Relaxed structures from a DFT study of interstitial Cl in amorphous In-Ga-Zn oxide (In:Ga:Zn = 4:2:3)

They can include metastable forms and reference structures, such as a clean host or a free molecule. Learned potentials proposed many of the starting structures, and made any amorphous part.

A periodic cell (ClGa16In32O96Zn24, charge -1), relaxed in r2SCAN:
169
Lattice="12.9624 0 0 0 12.9624 0 0 0 12.9624" pbc="T T T"
O 4.357 2.208 0.001
Ga 0.854 9.04 0.017
In 1.175 5.603 0.323
O 2.38 10.059 0.273
Zn 4.611 4.235 0.516
Zn 1.578 11.84 0.64
O 9.579 12.295 0.642
Zn 2.649 1.659 0.683
O 12.665 11.995 0.695
Zn 5.027 11.775 0.758
Ga 9.612 1.106 1.049
O 9.721 5.131 0.957
In 6.337 1.702 1.053
O 12.892 4.076 1.204
O 4.079 7.391 1.244
O 7.608 7.568 1.18
O 3.135 12.732 1.192
In 9.741 7.327 1.315
O 12.5 9.026 1.253
In 7.468 9.64 1.337
In 11.049 10.726 1.31
Zn 5.924 6.693 1.394
O 11.277 1.663 1.506
O 6.195 3.654 1.578
Zn 3.529 9.236 1.683
O 1.073 1.79 1.802
O 5.287 10.09 1.822
Zn 11.236 4.809 1.993
O 9.55 9.399 2.008
O 5.584 0.069 2.177
O 1.191 6.367 2.191
O 8.209 1.264 2.271
O 3.633 4.449 2.338
In 12.684 0.243 2.563
O 11.203 6.785 2.71
In 3.145 6.513 2.942
Ga 0.325 3.162 2.984
In 0.114 7.946 3.005
O 2.357 8.703 3.138
O 11.37 11.733 3.116
Zn 7.312 12.649 3.101
O 5.905 6.049 3.232
O 7.547 10.74 3.223
In 3.489 12.776 3.208
Ga 6.16 4.233 3.304
O 11.745 4.07 3.709
Ga 3.366 3.338 3.776
O 1.428 12.236 3.779
O 7.762 3.836 4.041
Zn 9.079 9.649 3.963
In 5.685 10.205 4.037
Zn 8.458 1.998 4.121
O 12.803 1.679 4.175
O 1.638 3.797 4.153
O 3.45 1.53 4.344
Zn 11.171 5.872 4.442
O 12.936 9.481 4.398
Zn 1.897 10.198 4.383
O 3.854 11.123 4.406
O 8.149 7.978 4.542
Ga 6.559 7.092 4.584
O 5.173 8.29 4.61
O 6.9 0.807 4.723
O 4.984 3.64 4.656
O 2.917 6.313 4.983
O 12.888 6.683 4.996
In 11.774 11.119 5.058
Cl 9.51 12.648 5.141
Zn 11.44 2.667 5.169
O 10.224 9.772 5.439
In 1.261 0.591 5.493
O 9.582 2.538 5.637
In 1.23 5.207 5.623
In 5.388 1.852 5.657
O 9.864 5.638 5.771
O 6.277 10.975 5.933
In 8.16 4.338 5.982
In 3.595 8.016 5.995
Zn 7.473 12.411 6.076
O 6.926 6.161 6.18
O 12.442 12.746 6.181
In 12.937 8.317 6.311
O 1.906 9.23 6.252
Zn 4.19 11.407 6.413
O 12.512 3.807 6.55
In 8.949 7.462 6.452
O 2.376 12.138 6.871
O 4.813 0.355 6.956
O 1.902 1.902 6.987
O 6.856 2.777 7.008
O 10.935 7.755 7.149
O 12.422 10.187 7.141
O 4.365 9.596 7.226
Zn 10.92 4.671 7.251
O 1.896 4.739 7.531
O 4.366 6.771 7.563
O 8.344 9.258 7.58
Zn 6.391 9.879 7.58
In 10.386 9.853 7.592
In 8.969 1.933 7.669
Ga 0.874 3.198 7.788
O 9.144 4.03 7.812
Zn 3.144 0.751 7.944
In 1.271 10.772 7.949
O 7.842 0.079 7.958
Ga 6.318 6.475 7.988
Zn 11.788 12.898 7.981
O 0.349 7.531 8.317
O 10.799 1.536 8.464
O 8.238 6.609 8.469
O 10.368 11.666 8.499
Zn 5.884 12.89 8.572
In 3.584 5.183 8.693
Ga 6.432 3.121 8.833
O 5.777 4.843 8.804
O 6.187 8.18 8.788
Ga 11.528 7.248 8.881
O 11.026 5.454 9.041
In 4.139 8.564 9.056
O 5.785 11.077 9.132
Ga 8.796 12.076 9.237
O 0.198 12.204 9.27
O 5.537 1.643 9.41
O 0.36 2.639 9.432
Zn 8.987 5.061 9.442
O 2.254 9.669 9.5
In 8.272 8.46 9.612
O 10.438 8.701 9.584
O 8.047 2.676 9.72
O 3.155 0.339 9.818
O 3.291 3.507 9.831
O 3.139 6.851 10.03
Zn 11.422 2.234 10.079
In 1.179 7.786 10.218
In 1.21 0.894 10.329
O 8.287 10.641 10.285
Zn 11.971 5.146 10.713
O 9.034 0.086 10.826
O 12.18 7.141 10.755
In 6.216 10.284 11.059
In 4.631 1.05 11.18
Ga 8.077 1.619 11.2
Ga 2.225 3.84 11.212
O 4.376 9.085 11.185
In 3.021 10.802 11.175
O 0.765 4.939 11.342
O 8.517 5.167 11.29
O 12.177 0.912 11.378
O 7.197 8.379 11.36
Ga 11.149 8.732 11.367
O 12.958 9.558 11.382
In 12.38 11.722 11.35
O 11.136 3.577 11.578
O 1.517 12.139 11.646
O 4.728 11.867 11.812
O 1.619 2.256 12.027
Zn 7.458 6.627 12.037
O 10.653 10.596 11.959
Ga 8.96 11.511 11.994
O 6.597 1.037 12.076
In 3.92 7.023 12.061
O 1.703 7.517 12.339
O 9.963 7.814 12.341
Ga 9.515 4.138 12.415
O 3.064 4.952 12.527
O 5.663 5.901 12.56
O 8.921 2.361 12.715
O 7.3 10.994 12.777
In 12.564 2.354 12.92

A periodic cell (ClGa16In32O96Zn24, charge -1), relaxed in HSE06:
169
Lattice="12.9624 0 0 0 12.9624 0 0 0 12.9624" pbc="T T T"
Ga 0.851 9.025 0.017
In 1.174 5.597 0.322
O 2.379 10.041 0.265
Zn 4.595 4.232 0.534
Zn 1.583 11.818 0.636
O 9.584 12.29 0.63
Zn 2.635 1.637 0.672
O 12.67 11.992 0.691
Zn 5.005 11.77 0.766
Ga 9.604 1.102 1.036
O 9.729 5.139 0.955
In 6.317 1.695 1.06
O 12.898 4.077 1.212
O 4.068 7.384 1.249
O 7.607 7.6 1.171
O 3.12 12.723 1.224
In 9.73 7.336 1.317
O 12.514 9.047 1.264
In 7.472 9.659 1.35
In 11.051 10.73 1.304
Zn 5.924 6.714 1.404
O 11.273 1.65 1.49
O 6.159 3.628 1.61
Zn 3.533 9.231 1.683
O 1.06 1.79 1.804
O 5.285 10.088 1.829
Zn 11.248 4.83 1.994
O 9.553 9.412 2.012
O 5.582 0.065 2.167
O 8.198 1.266 2.245
O 1.16 6.402 2.164
O 3.623 4.495 2.35
In 12.683 0.255 2.554
O 11.185 6.799 2.72
In 3.095 6.534 2.931
Ga 0.325 3.157 2.994
In 0.086 7.96 3.006
O 2.347 8.708 3.129
O 11.427 11.715 3.103
Zn 7.309 12.65 3.095
O 5.989 6.054 3.23
O 7.523 10.725 3.227
In 3.482 12.789 3.228
Ga 6.186 4.24 3.32
O 11.746 4.069 3.708
Ga 3.385 3.372 3.778
O 1.434 12.254 3.807
Zn 9.069 9.641 3.976
In 5.675 10.204 4.048
Zn 8.454 1.976 4.128
O 1.645 3.802 4.149
O 7.775 3.816 4.059
O 12.797 1.673 4.176
O 3.516 1.564 4.297
O 12.93 9.469 4.415
Zn 1.901 10.185 4.394
O 3.86 11.133 4.404
Zn 11.18 5.87 4.453
Ga 6.582 7.093 4.601
O 8.173 7.971 4.584
O 5.198 8.29 4.635
O 6.878 0.812 4.719
O 4.996 3.67 4.667
O 2.911 6.332 4.969
O 12.897 6.679 5.012
In 11.777 11.115 5.047
Cl 9.47 12.646 4.97
Zn 11.436 2.674 5.174
O 10.218 9.832 5.449
In 1.209 0.561 5.515
In 5.387 1.866 5.644
In 1.243 5.209 5.615
O 9.58 2.51 5.665
O 9.864 5.625 5.78
O 6.278 10.981 5.934
In 8.169 4.32 5.99
In 3.609 8.011 6
Zn 7.487 12.417 6.055
O 6.933 6.143 6.187
O 1.923 9.211 6.244
O 12.396 12.729 6.185
In 12.96 8.315 6.318
Zn 4.18 11.408 6.417
In 8.951 7.431 6.482
O 12.51 3.806 6.557
O 4.797 0.375 6.944
O 2.353 12.123 6.891
O 1.878 1.883 6.96
O 6.846 2.779 7.01
O 10.941 7.759 7.139
O 4.358 9.595 7.239
O 12.44 10.168 7.161
Zn 10.919 4.67 7.264
O 1.913 4.719 7.503
O 4.356 6.769 7.563
O 8.358 9.239 7.574
In 10.395 9.841 7.577
Zn 6.391 9.881 7.578
In 8.968 1.941 7.694
Ga 0.879 3.191 7.774
O 9.139 4.027 7.819
O 7.854 0.082 7.935
Zn 3.133 0.754 7.935
Ga 6.313 6.464 7.984
In 1.262 10.771 7.98
Zn 11.769 12.884 8.003
O 0.359 7.527 8.314
O 10.778 1.52 8.496
O 8.231 6.608 8.471
O 10.332 11.656 8.45
Zn 5.892 12.902 8.544
In 3.573 5.196 8.69
Ga 6.42 3.118 8.83
O 5.765 4.84 8.798
O 6.184 8.172 8.764
Ga 11.539 7.256 8.874
O 11.026 5.47 9.043
In 4.149 8.561 9.057
O 5.819 11.089 9.137
Ga 8.784 12.068 9.226
O 0.188 12.199 9.292
O 5.546 1.637 9.425
O 0.373 2.619 9.413
Zn 8.99 5.07 9.446
O 2.261 9.67 9.51
In 8.278 8.464 9.588
O 10.441 8.694 9.579
O 8.031 2.674 9.72
O 3.146 0.395 9.821
O 3.276 3.545 9.83
O 3.14 6.864 10.031
Zn 11.445 2.23 10.089
In 1.186 7.796 10.211
In 1.208 0.891 10.342
O 8.3 10.633 10.276
Zn 11.969 5.165 10.721
O 12.199 7.156 10.737
O 9.002 0.077 10.815
In 6.232 10.272 11.05
In 4.639 1.037 11.182
Ga 8.068 1.62 11.199
Ga 2.217 3.841 11.217
O 4.39 9.078 11.177
In 3.03 10.773 11.197
O 8.52 5.165 11.296
O 7.21 8.364 11.318
O 12.197 0.913 11.395
O 0.756 4.93 11.36
Ga 11.16 8.743 11.356
O 0.003 9.56 11.39
In 12.401 11.726 11.375
O 11.141 3.587 11.584
O 1.54 12.127 11.64
O 4.724 11.857 11.812
O 10.669 10.61 11.944
O 1.604 2.263 12.031
Zn 7.426 6.615 12.015
Ga 8.969 11.504 11.981
O 6.592 1.056 12.088
In 3.905 7.014 12.067
O 1.701 7.51 12.33
Ga 9.519 4.14 12.42
O 10.025 7.818 12.367
O 3.053 4.954 12.531
O 5.645 5.912 12.573
O 8.937 2.359 12.696
O 7.319 10.961 12.759
In 12.559 2.365 12.926
O 4.343 2.195 12.953
